Relaxed structures from a DFT study of SiF4 adsorbed on bare Pt(111)

They can include metastable forms and reference structures, such as a clean host or a free molecule. Learned potentials proposed many of the starting structures, and made any amorphous part.

A slab (F4Pt64Si), relaxed in r2SCAN+rVV10 with the first 32 atoms held:
69
Lattice="11.1024 0 0 -5.5512 9.615 0 0 0 24" pbc="T T F"
Pt 0 1.603 5
Pt 2.776 1.603 5
Pt 5.551 1.603 5
Pt 8.327 1.603 5
Pt -1.388 4.006 5
Pt 1.388 4.006 5
Pt 4.163 4.006 5
Pt 6.939 4.006 5
Pt -2.776 6.41 5
Pt 0 6.41 5
Pt 2.776 6.41 5
Pt 5.551 6.41 5
Pt -4.163 8.814 5
Pt -1.388 8.814 5
Pt 1.388 8.814 5
Pt 4.163 8.814 5
Pt 1.388 0.801 7.266
Pt 4.163 0.801 7.266
Pt 6.939 0.801 7.266
Pt 9.715 0.801 7.266
Pt 0 3.205 7.266
Pt 2.776 3.205 7.266
Pt 5.551 3.205 7.266
Pt 8.327 3.205 7.266
Pt -1.388 5.609 7.266
Pt 1.388 5.609 7.266
Pt 4.163 5.609 7.266
Pt 6.939 5.609 7.266
Pt -2.776 8.012 7.266
Pt 0 8.012 7.266
Pt 2.776 8.012 7.266
Pt 5.551 8.012 7.266
Pt 2.776 -0.001 9.51
Pt 5.551 0 9.51
Pt 8.327 -0.001 9.51
Pt -1.388 2.403 9.509
Pt 1.388 2.403 9.509
Pt 4.164 2.403 9.51
Pt 6.939 2.404 9.509
Pt -2.777 4.808 9.508
Pt 0 4.808 9.509
Pt 2.776 4.808 9.508
Pt 5.551 4.808 9.509
Pt -4.164 7.211 9.509
Pt -1.388 7.211 9.51
Pt 1.388 7.211 9.51
Pt 4.164 7.211 9.509
Pt -5.551 9.614 9.508
Pt 0 1.6 11.785
Pt 2.777 1.601 11.791
Pt 5.551 1.602 11.791
Pt 8.324 1.601 11.791
Pt -1.39 4.007 11.785
Pt 1.39 4.007 11.785
Pt 4.164 4.005 11.79
Pt 6.938 4.005 11.79
Pt -2.776 6.41 11.79
Pt 0 6.412 11.791
Pt 2.775 6.41 11.79
Pt 5.551 6.41 11.79
Pt -4.163 8.813 11.79
Pt -1.388 8.813 11.791
Pt 1.387 8.813 11.791
Pt 4.163 8.813 11.79
F -0.035 1.741 14.892
F 1.308 3.919 14.891
F -1.25 3.994 14.893
Si 0.008 3.218 15.399
F 0.009 3.218 16.958

A slab (F4Pt64Si), relaxed in r2SCAN+rVV10 with the first 32 atoms held:
69
Lattice="11.1024 0 0 -5.5512 9.615 0 0 0 24" pbc="T T F"
Pt 0 1.603 5
Pt 2.776 1.603 5
Pt 5.551 1.603 5
Pt 8.327 1.603 5
Pt -1.388 4.006 5
Pt 1.388 4.006 5
Pt 4.163 4.006 5
Pt 6.939 4.006 5
Pt -2.776 6.41 5
Pt 0 6.41 5
Pt 2.776 6.41 5
Pt 5.551 6.41 5
Pt -4.163 8.814 5
Pt -1.388 8.814 5
Pt 1.388 8.814 5
Pt 4.163 8.814 5
Pt 1.388 0.801 7.266
Pt 4.163 0.801 7.266
Pt 6.939 0.801 7.266
Pt 9.715 0.801 7.266
Pt 0 3.205 7.266
Pt 2.776 3.205 7.266
Pt 5.551 3.205 7.266
Pt 8.327 3.205 7.266
Pt -1.388 5.609 7.266
Pt 1.388 5.609 7.266
Pt 4.163 5.609 7.266
Pt 6.939 5.609 7.266
Pt -2.776 8.012 7.266
Pt 0 8.012 7.266
Pt 2.776 8.012 7.266
Pt 5.551 8.012 7.266
Pt 2.776 0 9.51
Pt 5.551 0 9.51
Pt -1.388 2.404 9.508
Pt 1.388 2.404 9.508
Pt 4.163 2.404 9.509
Pt 6.938 2.404 9.508
Pt -2.776 4.808 9.508
Pt 0.001 4.808 9.509
Pt 2.776 4.808 9.509
Pt 5.55 4.808 9.509
Pt -4.164 7.211 9.509
Pt -1.388 7.211 9.51
Pt 1.388 7.211 9.509
Pt 4.163 7.21 9.51
Pt -5.551 9.614 9.509
Pt 2.776 9.614 9.508
Pt 0.002 1.601 11.786
Pt 2.776 1.602 11.79
Pt 5.55 1.602 11.79
Pt 8.324 1.601 11.785
Pt -1.388 4.009 11.785
Pt 1.389 4.007 11.79
Pt 4.163 4.006 11.79
Pt 6.938 4.007 11.79
Pt -2.776 6.411 11.79
Pt 0 6.411 11.79
Pt 2.776 6.41 11.791
Pt 5.551 6.41 11.791
Pt -4.163 8.813 11.79
Pt -1.388 8.813 11.79
Pt 1.387 8.813 11.79
Pt 4.163 8.812 11.79
F -0.133 1.682 14.892
F 8.411 1.675 14.89
F -1.418 3.894 14.893
Si 9.688 2.417 15.399
F 9.686 2.415 16.958

A slab (F4Pt64Si), relaxed in r2SCAN+rVV10 with the first 32 atoms held:
69
Lattice="11.1024 0 0 -5.5512 9.615 0 0 0 24" pbc="T T F"
Pt 0 1.603 5
Pt 2.776 1.603 5
Pt 5.551 1.603 5
Pt 8.327 1.603 5
Pt -1.388 4.006 5
Pt 1.388 4.006 5
Pt 4.163 4.006 5
Pt 6.939 4.006 5
Pt -2.776 6.41 5
Pt 0 6.41 5
Pt 2.776 6.41 5
Pt 5.551 6.41 5
Pt -4.163 8.814 5
Pt -1.388 8.814 5
Pt 1.388 8.814 5
Pt 4.163 8.814 5
Pt 1.388 0.801 7.266
Pt 4.163 0.801 7.266
Pt 6.939 0.801 7.266
Pt 9.715 0.801 7.266
Pt 0 3.205 7.266
Pt 2.776 3.205 7.266
Pt 5.551 3.205 7.266
Pt 8.327 3.205 7.266
Pt -1.388 5.609 7.266
Pt 1.388 5.609 7.266
Pt 4.163 5.609 7.266
Pt 6.939 5.609 7.266
Pt -2.776 8.012 7.266
Pt 0 8.012 7.266
Pt 2.776 8.012 7.266
Pt 5.551 8.012 7.266
Pt 0.001 0 9.509
Pt 2.775 0 9.509
Pt 5.55 0 9.508
Pt 8.328 0 9.509
Pt -1.387 2.403 9.509
Pt 1.388 2.403 9.509
Pt 4.163 2.403 9.509
Pt 6.939 2.404 9.51
Pt -2.776 4.807 9.51
Pt 0 4.806 9.508
Pt 2.775 4.806 9.509
Pt 5.551 4.807 9.51
Pt -4.163 7.212 9.509
Pt -1.389 7.212 9.509
Pt 1.388 7.211 9.509
Pt 4.164 7.212 9.509
Pt 0 1.602 11.79
Pt 2.775 1.602 11.79
Pt 5.551 1.603 11.79
Pt 8.327 1.604 11.79
Pt -1.389 4.005 11.79
Pt 1.388 4.005 11.79
Pt 4.164 4.005 11.79
Pt 6.939 4.006 11.79
Pt -2.777 6.41 11.79
Pt -0.003 6.408 11.785
Pt 2.778 6.408 11.786
Pt 5.552 6.41 11.79
Pt -4.163 8.814 11.791
Pt -1.389 8.814 11.79
Pt 1.388 8.817 11.785
Pt 4.165 8.815 11.79
F 0.101 6.475 14.893
F 2.66 6.466 14.893
F 1.388 8.687 14.893
Si 1.383 7.209 15.4
F 1.383 7.21 16.959

A slab (F4Pt64Si), relaxed in rev-vdW-DF2 with the first 32 atoms held:
69
Lattice="11.1835 0 0 -5.5917 9.6852 0 0 0 24.1752" pbc="T T F"
Pt 0 1.615 5.037
Pt 2.796 1.615 5.037
Pt 5.591 1.615 5.037
Pt 8.388 1.615 5.037
Pt -1.398 4.035 5.037
Pt 1.398 4.035 5.037
Pt 4.193 4.035 5.037
Pt 6.99 4.035 5.037
Pt -2.796 6.457 5.037
Pt 0 6.457 5.037
Pt 2.796 6.457 5.037
Pt 5.592 6.457 5.037
Pt -4.193 8.878 5.037
Pt -1.398 8.878 5.037
Pt 1.398 8.878 5.037
Pt 4.193 8.878 5.037
Pt 1.398 0.807 7.319
Pt 4.193 0.807 7.319
Pt 6.99 0.807 7.319
Pt 9.786 0.807 7.319
Pt 0 3.228 7.319
Pt 2.796 3.228 7.319
Pt 5.592 3.228 7.319
Pt 8.388 3.228 7.319
Pt -1.398 5.65 7.319
Pt 1.398 5.65 7.319
Pt 4.193 5.65 7.319
Pt 6.99 5.65 7.319
Pt -2.796 8.07 7.319
Pt 0 8.07 7.319
Pt 2.796 8.07 7.319
Pt 5.592 8.07 7.319
Pt 0 -0.001 9.579
Pt 2.796 0 9.579
Pt 5.592 -0.001 9.579
Pt -1.397 2.421 9.578
Pt 1.398 2.421 9.579
Pt 4.194 2.421 9.579
Pt 6.989 2.421 9.577
Pt -2.796 4.843 9.578
Pt 0.001 4.843 9.577
Pt 2.796 4.843 9.579
Pt 5.591 4.843 9.577
Pt -4.194 7.264 9.579
Pt -1.398 7.264 9.579
Pt 1.398 7.264 9.579
Pt 4.194 7.264 9.579
Pt 2.796 9.684 9.577
Pt 0.001 1.613 11.873
Pt 2.796 1.614 11.873
Pt 5.591 1.613 11.873
Pt 8.388 1.613 11.869
Pt -1.397 4.036 11.869
Pt 1.398 4.035 11.873
Pt 4.194 4.035 11.873
Pt 6.989 4.036 11.869
Pt -2.796 6.457 11.873
Pt 0 6.457 11.873
Pt 2.796 6.456 11.873
Pt 5.592 6.457 11.873
Pt -4.194 8.878 11.874
Pt -1.398 8.878 11.873
Pt 1.398 8.878 11.873
Pt 4.194 8.878 11.873
F 8.384 1.76 15.186
F -1.51 3.991 15.185
F 7.097 3.992 15.185
Si 8.385 3.248 15.703
F 8.385 3.249 17.276

A slab (F4Pt64Si), relaxed in vdW-DF2 with the first 32 atoms held:
69
Lattice="11.6431 0 0 -5.8215 10.0832 0 0 0 25.1688" pbc="T T F"
Pt 0 1.681 5.244
Pt 2.911 1.681 5.244
Pt 5.821 1.681 5.244
Pt 8.732 1.681 5.244
Pt -1.456 4.201 5.244
Pt 1.456 4.201 5.244
Pt 4.366 4.201 5.244
Pt 7.277 4.201 5.244
Pt -2.911 6.722 5.244
Pt 0 6.722 5.244
Pt 2.911 6.722 5.244
Pt 5.821 6.722 5.244
Pt -4.366 9.243 5.244
Pt -1.456 9.243 5.244
Pt 1.456 9.243 5.244
Pt 4.366 9.243 5.244
Pt 1.456 0.84 7.62
Pt 4.366 0.84 7.62
Pt 7.277 0.84 7.62
Pt 10.188 0.84 7.62
Pt 0 3.361 7.62
Pt 2.911 3.361 7.62
Pt 5.821 3.361 7.62
Pt 8.732 3.361 7.62
Pt -1.456 5.882 7.62
Pt 1.456 5.882 7.62
Pt 4.366 5.882 7.62
Pt 7.277 5.882 7.62
Pt -2.911 8.402 7.62
Pt 0 8.402 7.62
Pt 2.911 8.402 7.62
Pt 5.821 8.402 7.62
Pt 2.911 -0.001 9.972
Pt -1.454 2.519 9.97
Pt 1.456 2.52 9.972
Pt 4.366 2.52 9.972
Pt 7.276 2.519 9.97
Pt -2.911 5.042 9.97
Pt 0.002 5.042 9.969
Pt 2.911 5.041 9.972
Pt 5.82 5.042 9.969
Pt -4.366 7.562 9.972
Pt -1.455 7.562 9.972
Pt 1.456 7.561 9.972
Pt 4.366 7.561 9.972
Pt -5.821 10.082 9.972
Pt 0 10.082 9.972
Pt 2.911 10.08 9.969
Pt 0.002 1.678 12.371
Pt 2.911 1.679 12.372
Pt 5.82 1.678 12.371
Pt 8.733 1.676 12.362
Pt -1.453 4.201 12.363
Pt 1.456 4.199 12.371
Pt 4.366 4.199 12.371
Pt 7.275 4.201 12.363
Pt -2.91 6.722 12.372
Pt 0 6.721 12.371
Pt 2.911 6.72 12.371
Pt 5.822 6.721 12.371
Pt -4.366 9.241 12.372
Pt -1.455 9.241 12.372
Pt 1.455 9.241 12.371
Pt 4.367 9.241 12.371
F 8.735 1.815 15.749
F -1.614 4.062 15.755
F 7.436 4.059 15.756
Si 8.734 3.311 16.277
F 8.735 3.306 17.861
